Relaxed crystal structures

Fe5Al3 (Im-3m), relaxed in r2SCAN:
{"group": "Im-3m", "cell": {"a": 5.845}, "sites": [["Fe", "2a", 0, 0, 0], ["Fe", "8c", 0.25, 0.25, 0.25], ["Al", "6b", 0, 0.5, 0.5]]}

Fe4AlGe (C2/m), relaxed in r2SCAN:
{"group": "C2/m", "cell": {"a": 8.761, "b": 4.085, "c": 5.151, "beta": 126.12}, "sites": [["Fe", "4i", 0.3312, 0, 0.0099], ["Fe", "4i", 0.3354, 0, 0.5189], ["Al", "2a", 0, 0, 0], ["Ge", "2c", 0, 0, 0.5]]}

Hf2VFeAl2 (Amm2), relaxed in r2SCAN:
{"group": "Amm2", "cell": {"a": 8.45, "b": 5.226, "c": 8.881}, "sites": [["Hf", "4c", 0.183, 0, 0], ["Hf", "4c", 0.3138, 0, 0.333], ["V", "4d", 0, 0.2317, 0.2574], ["Fe", "2a", 0, 0, 0.4994], ["Fe", "2b", 0.5, 0, 0.8347], ["Al", "4c", 0.2471, 0, 0.669], ["Al", "4e", 0.5, 0.2431, 0.0771]]}

Gd2Co2Al (Immm), relaxed in r2SCAN:
{"group": "Immm", "cell": {"a": 4.157, "b": 5.326, "c": 8.674}, "sites": [["Gd", "4i", 0, 0, 0.2958], ["Co", "4g", 0, 0.2845, 0], ["Al", "2b", 0, 0.5, 0.5]]}

GdPd2Al3 (P6/mmm), relaxed in r2SCAN:
{"group": "P6/mmm", "cell": {"a": 5.386, "c": 4.212}, "sites": [["Gd", "1a", 0, 0, 0], ["Pd", "2c", "1/3", "2/3", 0], ["Al", "3g", 0.5, 0, 0.5]]}

ScPd2Al3 (P6/mmm), relaxed in r2SCAN:
{"group": "P6/mmm", "cell": {"a": 5.246, "c": 4.177}, "sites": [["Sc", "1a", 0, 0, 0], ["Pd", "2c", "1/3", "2/3", 0], ["Al", "3g", 0.5, 0, 0.5]]}

VNi15Al4 (P4/mmm), relaxed in r2SCAN:
{"group": "P4/mmm", "cell": {"a": 3.526, "c": 17.57}, "sites": [["V", "1a", 0, 0, 0], ["Ni", "1c", 0.5, 0.5, 0], ["Ni", "2e", 0, 0.5, 0.5], ["Ni", "2h", 0.5, 0.5, 0.1988], ["Ni", "2h", 0.5, 0.5, 0.3994], ["Ni", "4i", 0, 0.5, 0.0976], ["Ni", "4i", 0, 0.5, 0.2996], ["Al", "2g", 0, 0, 0.2006], ["Al", "2g", 0, 0, 0.3998]]}

Fe4AlGe (P3m1), relaxed in r2SCAN:
{"group": "P3m1", "cell": {"a": 4.094, "c": 5.072}, "sites": [["Fe", "1a", 0, 0, 0], ["Fe", "1a", 0, 0, 0.4966], ["Al", "1b", "1/3", "2/3", 0.2032], ["Fe", "1b", "1/3", "2/3", 0.6953], ["Fe", "1c", "2/3", "1/3", 0.3153], ["Ge", "1c", "2/3", "1/3", 0.807]]}
